Relaxed structures from a DFT study of one NO molecule in phosphosilicate glass with one P to eight Si (modelled as Si32P4O74)

They can include metastable forms, forms that only their symmetry keeps from distorting, and reference structures, such as a clean host or a free molecule. Many lattices were held, and may come from another functional. Learned potentials proposed many of the starting structures, and made any amorphous part.

A cell of the film with one added NO (1 N, 75 O, 4 P and 32 Si atoms, net moment 1 μB), relaxed in r2SCAN+rVV10:
112
Lattice="11.5615 0.1275 0.0346 0.1273 11.7925 -0.2104 0.0342 -0.2102 11.7808" pbc="T T T"
O 4.881 10.451 0.223
O 9.95 3.682 0.346
O 9.392 8.368 0.272
O 1.775 10.691 0.886
O 3.682 3.732 1.293
O 11.041 6.622 1.29
O 1.548 5.248 1.534
O 5.727 8.208 1.596
Si 5.047 9.686 1.607
Si 9.78 7.632 1.651
Si 9.831 3.511 1.942
Si 3.058 4.978 2.142
O 3.906 6.35 2.055
O 8.62 6.693 2.224
P 0.265 5.666 2.337
O 3.604 9.442 2.295
O 10.018 2.003 2.444
O 8.377 4.065 2.364
Si 2.207 10.25 2.369
O 5.975 10.75 2.434
O 11.027 4.443 2.541
O 6.311 5.735 2.628
Si 5.288 6.987 2.598
O 10.165 8.655 2.798
O 10.593 11.243 2.786
Si 7.866 5.484 2.966
O 1.021 9.377 2.993
O 2.528 11.534 3.284
Si 11.039 9.818 3.436
Si 10.378 0.933 3.61
O 0.478 6.344 3.605
O 2.886 4.649 3.695
O 8.079 10.145 3.753
P 6.774 10.79 3.767
O 5.237 7.631 4.092
O 0.27 1.153 4.172
O 2.705 2.187 4.246
O 6.676 0.536 4.301
Si 1.834 0.861 4.481
O 8.13 5.405 4.557
O 9.256 1.024 4.78
Si 2.385 3.65 4.844
O 5.773 10.171 4.8
O 10.964 9.94 5.049
Si 7.751 1.339 5.244
O 7.479 2.924 5.216
O 0.828 3.726 5.259
Si 5.573 8.624 5.319
Si 8.321 4.251 5.687
O 9.875 3.85 5.806
O 1.808 9.116 5.774
O 2.003 0.46 6.041
O 2.875 6.599 6.136
O 6.889 8.148 6.109
O 3.236 3.96 6.176
O 4.343 8.734 6.336
Si 0.349 9.609 6.308
Si 11.31 3.474 6.444
Si 2.852 8.168 6.556
O 7.401 0.747 6.746
O 11.492 1.934 6.922
Si 3.543 5.345 6.927
O 5.15 5.477 6.985
N 4.502 0.892 7.109
O 7.703 4.838 7.053
O 0.387 10.977 7.197
Si 0.972 0.642 7.293
O 11.397 8.559 7.297
O 4.718 11.579 7.258
O 9.055 7.586 7.463
Si 7.52 8.031 7.589
O 11.615 4.372 7.743
Si 6.46 5.389 7.916
O 8.889 2.347 7.961
P 7.876 1.314 8.129
O 2.462 8.269 8.107
Si 10.382 7.887 8.322
O 2.945 5.315 8.411
O 6.756 6.887 8.446
O 7.439 9.421 8.38
O 1.802 1.047 8.628
O 8.224 0.039 8.936
O 6.589 1.863 8.872
O 10.944 6.54 8.969
O 6.219 4.452 9.208
Si 11.291 4.994 9.175
Si 7.564 10.595 9.458
O 10.116 8.873 9.56
Si 2.673 8.473 9.673
O 4.162 9.094 9.85
O 6.072 11.034 9.83
O 10.005 4.258 9.86
Si 2.492 5.483 9.94
Si 6.531 3.084 9.983
O 1.025 4.803 10.107
Si 2.236 0.873 10.181
O 3.481 -0.143 10.333
O 1.549 9.462 10.264
O 10.049 1.708 10.354
O 2.51 7.035 10.39
Si 4.681 10.509 10.437
P 9.545 3.022 10.701
O 7.968 3.172 10.754
O 8.367 10.224 10.808
O 2.736 2.25 10.876
O 3.574 4.734 10.852
O 0.973 0.238 10.961
O 5.348 2.791 11.042
Si 9.737 9.381 11.036
Si 0.933 10.53 11.318
Si 3.844 3.272 11.467
O 10.948 10.277 11.618

A cell of the film with one added NO (1 N, 75 O, 4 P and 32 Si atoms, net moment 1 μB), relaxed in r2SCAN+rVV10:
112
Lattice="11.5615 0.1275 0.0346 0.1273 11.7925 -0.2104 0.0342 -0.2102 11.7808" pbc="T T T"
O 4.891 10.509 0.217
O 9.332 8.372 0.261
O 9.926 3.494 0.371
O 1.755 10.624 0.819
O 3.644 3.81 1.226
N 0.52 1.61 1.254
O 10.9 6.558 1.279
O 1.463 5.27 1.495
O 1.531 2.071 1.608
O 5.665 8.206 1.555
Si 5.029 9.703 1.585
Si 9.705 7.644 1.65
Si 9.742 3.482 1.965
Si 2.975 5.008 2.103
O 3.816 6.388 2.051
O 8.31 4.149 2.264
P 0.172 5.635 2.316
O 8.503 6.789 2.269
O 3.59 9.492 2.287
Si 2.173 10.264 2.33
O 5.989 10.722 2.423
O 10.977 4.388 2.533
O 9.797 2.022 2.626
O 6.224 5.744 2.629
Si 5.213 7.006 2.579
O 10.172 8.668 2.76
O 10.572 11.255 2.848
Si 7.788 5.52 2.951
O 1.012 9.386 2.987
O 2.44 11.585 3.205
Si 11.032 9.812 3.447
O 2.784 4.642 3.643
O 0.377 6.324 3.579
Si 10.306 0.926 3.711
O 8.092 10.113 3.734
P 6.792 10.767 3.749
O 5.184 7.666 4.067
O 0.213 1.21 4.196
O 6.692 0.516 4.258
O 2.665 2.195 4.26
Si 1.783 0.873 4.462
O 8.081 5.376 4.532
Si 2.359 3.664 4.838
O 5.804 10.17 4.806
O 9.234 0.935 4.932
O 10.971 9.88 5.065
O 7.454 2.895 5.179
Si 7.707 1.31 5.269
Si 5.582 8.622 5.305
O 0.832 3.757 5.35
Si 8.283 4.224 5.662
O 9.841 3.816 5.761
O 1.836 9.11 5.786
O 1.969 0.417 6.001
O 3.314 3.985 6.096
O 2.944 6.614 6.101
O 6.898 8.078 6.056
Si 0.369 9.579 6.32
O 4.381 8.763 6.356
Si 11.255 3.445 6.457
Si 2.896 8.172 6.556
O 7.231 0.741 6.746
O 11.463 1.902 6.913
Si 3.513 5.339 6.932
O 7.648 4.818 7.018
O 5.092 5.462 7.202
O 0.387 10.951 7.205
Si 0.961 0.62 7.265
O 11.451 8.527 7.328
O 9.109 7.545 7.388
Si 7.575 8.002 7.52
O 11.436 4.311 7.793
O 8.757 2.351 7.906
Si 6.49 5.384 7.986
P 7.744 1.321 8.108
O 2.518 8.231 8.11
O 2.698 5.261 8.31
Si 10.395 7.854 8.311
O 7.528 9.427 8.251
O 6.833 6.896 8.444
O 1.832 1.054 8.568
O 8.142 0.074 8.936
O 6.469 1.87 8.862
O 10.938 6.521 9.004
Si 11.186 4.957 9.221
O 6.37 4.475 9.315
Si 7.541 10.556 9.384
O 10.072 8.84 9.536
Si 2.625 8.377 9.691
O 6.014 10.882 9.716
Si 2.38 5.389 9.877
Si 6.537 3.047 10.019
O 9.877 4.31 9.961
O 4.108 8.959 9.989
O 3.585 11.534 10.002
Si 2.252 0.806 10.109
O 0.934 4.693 10.132
O 10.198 1.759 10.186
O 1.471 9.36 10.23
O 2.408 6.928 10.363
Si 4.651 10.419 10.419
P 9.554 2.955 10.69
O 3.542 4.635 10.679
O 7.976 2.943 10.777
O 8.324 10.204 10.751
O 0.976 0.153 10.856
O 2.775 2.141 10.872
Si 9.69 9.363 11.005
O 5.352 2.785 11.077
Si 0.896 10.467 11.263
Si 3.827 3.243 11.428
O 10.9 10.269 11.58

A cell of the film with one added NO (1 N, 75 O, 4 P and 32 Si atoms, net moment 1 μB), relaxed in r2SCAN+rVV10:
112
Lattice="11.5615 0.1275 0.0346 0.1273 11.7925 -0.2104 0.0342 -0.2102 11.7808" pbc="T T T"
O 4.958 10.486 0.107
N 9.481 0.842 0.167
O 10.023 3.679 0.456
O 9.288 8.464 0.495
O 10.526 0.698 0.667
O 1.468 10.811 0.907
O 3.611 3.745 1.296
O 10.941 6.675 1.413
O 1.481 5.301 1.547
Si 4.978 9.752 1.527
O 5.664 8.276 1.591
Si 9.731 7.726 1.846
O 3.88 6.368 1.985
Si 9.783 3.615 2.058
Si 3.005 5.016 2.125
O 3.47 9.511 2.053
O 8.33 4.248 2.334
Si 2.128 10.373 2.302
P 0.237 5.731 2.413
O 8.55 6.861 2.474
O 5.779 10.837 2.465
Si 5.206 7.064 2.599
O 9.853 2.165 2.732
O 10.998 4.516 2.671
O 6.254 5.844 2.768
O 10.503 11.31 2.895
O 10.234 8.711 2.973
Si 7.811 5.585 3.094
O 1.036 9.565 3.147
O 2.602 11.668 3.137
Si 11.042 9.931 3.576
O 7.944 10.079 3.581
Si 10.343 0.998 3.746
O 2.838 4.742 3.69
O 0.523 6.418 3.662
P 6.692 10.809 3.73
O 0.3 1.185 4.141
O 5.03 7.767 4.056
O 2.68 2.287 4.168
O 6.717 0.541 4.302
Si 1.881 0.921 4.402
O 8.121 5.388 4.664
Si 2.411 3.717 4.85
O 5.754 10.236 4.848
O 9.278 0.976 4.976
O 7.533 2.919 5.247
O 10.944 10.063 5.192
Si 7.745 1.326 5.316
Si 5.465 8.685 5.309
O 0.906 3.804 5.437
Si 8.359 4.23 5.782
O 2.13 0.469 5.939
O 9.937 3.889 5.899
O 1.653 8.926 5.868
O 6.769 8.079 6.034
O 3.414 3.954 6.09
O 2.971 6.565 6.154
O 4.251 8.829 6.347
Si 0.325 9.659 6.445
Si 11.347 3.398 6.53
Si 2.825 8.114 6.602
O 7.274 0.785 6.809
O 11.547 1.811 6.79
Si 3.591 5.296 6.952
O 7.71 4.791 7.148
Si 1.148 0.67 7.227
O 5.165 5.479 7.197
O 9.069 7.482 7.194
O 0.641 11.005 7.284
Si 7.564 8.011 7.435
O 11.193 8.873 7.593
O 8.885 2.373 7.882
O 11.624 3.954 8.01
Si 6.527 5.413 8.043
P 7.872 1.361 8.146
O 7.636 9.474 8.103
Si 10.304 7.713 8.212
O 2.472 8.178 8.168
O 2.8 5.166 8.339
O 11.153 6.378 8.404
O 6.868 6.945 8.446
O 1.992 1.183 8.523
O 8.315 0.096 8.929
O 6.65 1.918 8.976
Si 11.324 4.985 9.174
Si 7.677 10.555 9.287
O 6.322 4.525 9.38
O 9.799 8.083 9.696
Si 2.91 8.335 9.697
O 4.406 8.962 9.736
O 6.182 10.961 9.666
Si 2.531 5.383 9.905
O 3.704 11.504 9.863
O 9.969 4.591 10.04
Si 2.347 0.759 10.052
Si 6.599 3.12 10.106
O 10.276 2.07 10.176
O 0.992 4.952 10.185
Si 4.808 10.43 10.293
O 2.84 6.886 10.384
O 1.907 9.288 10.483
O 1.041 0.016 10.647
O 8.446 10.059 10.602
O 3.57 4.493 10.716
P 9.624 3.233 10.76
O 8.053 3.208 10.852
Si 9.688 9.084 10.949
O 2.843 1.999 10.985
O 5.429 2.764 11.164
O 11.042 9.916 11.156
Si 0.97 10.39 11.186
Si 3.868 3.14 11.509

A cell of the film (74 O, 4 P and 32 Si atoms), relaxed in r2SCAN+rVV10:
110
Lattice="11.5615 0.1275 0.0346 0.1273 11.7925 -0.2104 0.0342 -0.2102 11.7808" pbc="T T T"
O 4.934 10.508 0.225
O 9.364 8.381 0.28
O 9.976 3.594 0.354
O 1.74 10.697 0.869
O 3.662 3.744 1.304
O 11.003 6.612 1.281
O 1.532 5.269 1.523
O 5.716 8.218 1.576
Si 5.055 9.704 1.595
Si 9.766 7.648 1.658
Si 9.82 3.503 1.952
O 3.895 6.365 2.04
Si 3.039 5 2.139
O 8.372 4.102 2.326
P 0.243 5.668 2.327
O 8.599 6.735 2.257
O 3.6 9.474 2.258
Si 2.202 10.276 2.35
O 9.97 2.011 2.511
O 11.026 4.434 2.534
O 5.981 10.738 2.455
O 6.298 5.752 2.633
Si 5.276 7.004 2.587
O 10.191 8.67 2.789
O 10.6 11.253 2.824
Si 7.856 5.502 2.967
O 1.041 9.396 3.007
O 2.52 11.572 3.25
Si 11.058 9.823 3.453
O 0.447 6.352 3.594
Si 10.368 0.937 3.661
O 2.859 4.691 3.695
O 8.096 10.132 3.752
P 6.792 10.78 3.776
O 5.216 7.66 4.076
O 0.266 1.174 4.197
O 2.688 2.224 4.212
O 6.694 0.529 4.29
Si 1.84 0.886 4.471
O 8.121 5.393 4.556
O 9.257 0.999 4.846
Si 2.381 3.676 4.841
O 5.808 10.171 4.832
O 10.992 9.92 5.07
O 7.471 2.917 5.205
Si 7.74 1.332 5.262
O 0.836 3.756 5.297
Si 5.594 8.617 5.321
Si 8.315 4.238 5.684
O 9.869 3.825 5.785
O 1.847 9.104 5.794
O 2.042 0.489 6.026
O 6.915 8.09 6.073
O 3.273 3.96 6.153
O 2.921 6.598 6.154
Si 0.389 9.605 6.324
O 4.387 8.734 6.367
Si 11.298 3.467 6.45
Si 2.894 8.164 6.581
O 7.31 0.754 6.751
O 11.507 1.93 6.924
Si 3.544 5.327 6.953
O 7.7 4.828 7.051
O 5.143 5.45 7.093
O 0.443 10.982 7.196
Si 1.013 0.654 7.281
O 11.437 8.57 7.334
O 9.106 7.551 7.426
Si 7.571 8.006 7.546
O 11.535 4.359 7.763
O 8.821 2.352 7.937
Si 6.493 5.383 7.962
P 7.806 1.323 8.127
O 2.503 8.258 8.132
Si 10.404 7.876 8.326
O 7.51 9.422 8.29
O 2.858 5.267 8.398
O 6.81 6.893 8.446
O 1.848 1.075 8.61
O 8.18 0.059 8.94
O 6.531 1.872 8.885
O 10.97 6.542 8.999
Si 11.246 4.98 9.199
O 6.305 4.471 9.281
Si 7.549 10.568 9.406
O 10.088 8.855 9.558
Si 2.638 8.419 9.712
O 6.028 10.935 9.729
O 9.939 4.292 9.902
Si 2.438 5.423 9.937
Si 6.541 3.07 10.023
O 4.126 9.007 9.974
O 0.981 4.728 10.126
O 3.589 11.578 10.071
Si 2.245 0.841 10.164
O 10.125 1.732 10.263
O 1.499 9.406 10.275
O 2.436 6.971 10.394
Si 4.669 10.458 10.435
P 9.559 2.993 10.697
O 7.98 3.065 10.793
O 3.548 4.684 10.823
O 8.326 10.206 10.774
O 0.963 0.204 10.908
O 2.763 2.182 10.915
Si 9.703 9.379 11.026
O 5.356 2.795 11.082
Si 0.901 10.514 11.298
Si 3.839 3.248 11.486
O 10.907 10.292 11.6
